Relaxed surfaces of NbGaZr (P63/mmc)

Miller indices refer to the conventional cell with roughly a = 4.8 Å, c = 5.5 Å. A slab's termination, or an adsorbate's site, needn't be the most stable one. Unless it was free, the lattice is the bulk crystal's, which may come from another functional.

A (0001) slab (6 Ga, 6 Nb and 6 Zr atoms), relaxed in r2SCAN with the first 6 atoms held:
18
Lattice="4.7737 0 0 -2.3869 4.1342 0 0 0 30.3131" pbc="T T F"
Zr 2.387 1.378 13.068
Ga 0 2.756 13.068
Nb 0 0 14.46
Ga 2.387 1.378 15.853
Zr 0 2.756 15.853
Nb 0 0 17.245
Zr 2.387 1.378 7.535
Ga 0 2.756 7.534
Nb 0 0 8.904
Ga 2.387 1.378 10.272
Zr 0 2.756 10.294
Nb 0 0 11.736
Ga 0 2.756 18.586
Zr 2.387 1.378 18.684
Nb 0 0 20.067
Zr 0 2.756 21.297
Ga 2.387 1.378 21.774
Nb 0 0 22.568

A (10-10) slab (16 Ga, 16 Nb and 16 Zr atoms), relaxed in r2SCAN:
48
Lattice="5.5684 0 0 0 9.5474 0 0 0 31.5367" pbc="T T F"
Nb 3.025 0 7.802
Nb 5.327 0 7.802
Ga 1.392 2.32 8.73
Ga 1.392 7.228 8.73
Zr 4.176 2.5 8.944
Zr 4.176 7.048 8.944
Zr 1.392 4.774 10.077
Zr 1.392 0 10.228
Ga 4.176 0 10.325
Ga 4.176 4.774 10.392
Nb 2.792 2.413 11.614
Nb 5.561 2.413 11.614
Nb 2.792 7.134 11.614
Nb 5.561 7.134 11.614
Ga 1.392 4.774 12.9
Ga 1.392 0 13.009
Zr 4.176 0 13.036
Zr 4.176 4.774 13.078
Zr 1.392 2.408 14.368
Ga 4.176 2.379 14.411
Zr 1.392 7.14 14.368
Ga 4.176 7.168 14.411
Nb 0 0 15.749
Nb 2.784 0 15.749
Nb 0 4.774 15.787
Nb 2.784 4.774 15.787
Ga 1.392 2.395 17.126
Ga 1.392 7.153 17.126
Zr 4.176 2.366 17.169
Zr 4.176 7.182 17.169
Zr 1.392 0 18.458
Zr 1.392 4.774 18.501
Ga 4.176 4.774 18.528
Ga 4.176 0 18.637
Nb 0.008 2.361 19.923
Nb 2.776 2.361 19.923
Nb 0.008 7.187 19.923
Nb 2.776 7.187 19.923
Ga 1.392 0 21.144
Ga 1.392 4.774 21.211
Zr 4.176 4.774 21.309
Zr 4.176 0 21.46
Zr 1.392 2.274 22.592
Zr 1.392 7.274 22.592
Ga 4.176 2.454 22.807
Ga 4.176 7.094 22.807
Nb 0.241 4.774 23.735
Nb 2.543 4.774 23.735
